Relaxed crystal structures

TiO2 (I4/m), relaxed in r2SCAN+rVV10:
{"group": "I4/m", "cell": {"a": 10.152, "c": 2.955}, "sites": [["Ti", "8h", 0.3586, 0.1754, 0], ["O", "8h", 0.156, 0.2075, 0], ["O", "8h", 0.5424, 0.163, 0]]}

TiSi2O6 (C2/c), relaxed in r2SCAN+rVV10:
{"group": "I2/a", "cell": {"a": 9.121, "b": 4.755, "c": 11.02, "beta": 89.56}, "sites": [["Ti", "4e", 0.25, 0.963, 0], ["Si", "8f", 0.0153, 0.2968, 0.1696], ["O", "8f", 0.9737, 0.1253, 0.2931], ["O", "8f", 0.1703, 0.1884, 0.1148], ["O", "8f", 0.8889, 0.2533, 0.069]]}

TiB2O5 (Pnna), relaxed in r2SCAN+rVV10:
{"group": "Pnna", "cell": {"a": 4.661, "b": 10.307, "c": 9.904}, "sites": [["Ti", "4c", 0.25, 0, 0.0991], ["B", "8e", 0.7611, 0.1553, 0.1729], ["O", "8e", 0.0966, 0.1069, 0.9329], ["O", "8e", 0.0247, 0.1052, 0.2034], ["O", "4d", 0.6397, 0.25, 0.25]]}

TiSi2O6 (P43212), relaxed in r2SCAN+rVV10:
{"group": "P4_32_12", "cell": {"a": 5.092, "c": 21.051}, "sites": [["Ti", "4a", 0.3149, 0.3149, 0], ["Si", "8b", 0.1918, 0.8176, 0.086], ["O", "8b", 0.2246, 0.1261, 0.069], ["O", "8b", 0.2579, 0.6533, 0.0219], ["O", "8b", 0.3926, 0.7379, 0.1423]]}

TiAs2O5 (Cc), relaxed in r2SCAN+rVV10:
{"group": "Ia", "cell": {"a": 9.233, "b": 6.929, "c": 8.883, "beta": 92.13}, "sites": [["Ti", "4a", 0.25, 0.9711, 0], ["As", "4a", 0.0123, 0.1935, 0.2458], ["As", "4a", 0.9747, 0.7441, 0.2732], ["O", "4a", 0.9626, -0.0149, 0.3476], ["O", "4a", 0.1591, 0.0945, 0.148], ["O", "4a", 0.8848, 0.1825, 0.0912], ["O", "4a", 0.8391, 0.6474, 0.3853], ["O", "4a", 0.1278, 0.6763, 0.3872]]}

Li2Ti6O13 (C2/m), relaxed in r2SCAN+rVV10:
{"group": "C2/m", "cell": {"a": 15.342, "b": 3.734, "c": 9.146, "beta": 99.41}, "sites": [["Li", "4i", 0.0491, 0, 0.7542], ["Ti", "4i", 0.115, 0, 0.0944], ["Ti", "4i", 0.1668, 0, 0.4357], ["Ti", "4i", 0.2295, 0, 0.7709], ["O", "2a", 0, 0, 0], ["O", "4i", 0.2388, 0, 0.2438], ["O", "4i", 0.0732, 0, 0.2882], ["O", "4i", 0.2958, 0, 0.5722], ["O", "4i", 0.1287, 0, 0.6135], ["O", "4i", 0.3531, 0, 0.8874], ["O", "4i", 0.1587, 0, 0.9056]]}

Li2Ti8O17 (C2/m), relaxed in r2SCAN+rVV10:
{"group": "C2/m", "cell": {"a": 15.359, "b": 3.727, "c": 12.05, "beta": 95.47}, "sites": [["Li", "4i", 0.0593, 0, 0.8122], ["Ti", "4i", 0.111, 0, 0.0703], ["Ti", "4i", 0.1482, 0, 0.327], ["Ti", "4i", 0.1908, 0, 0.5747], ["Ti", "4i", 0.2389, 0, 0.8273], ["O", "2a", 0, 0, 0], ["O", "4i", 0.2286, 0, 0.1839], ["O", "4i", 0.0612, 0, 0.2161], ["O", "4i", 0.2722, 0, 0.4328], ["O", "4i", 0.1035, 0, 0.4611], ["O", "4i", 0.3132, 0, 0.6779], ["O", "4i", 0.1454, 0, 0.7082], ["O", "4i", 0.3574, 0, 0.9157], ["O", "4i", 0.1621, 0, 0.928]]}
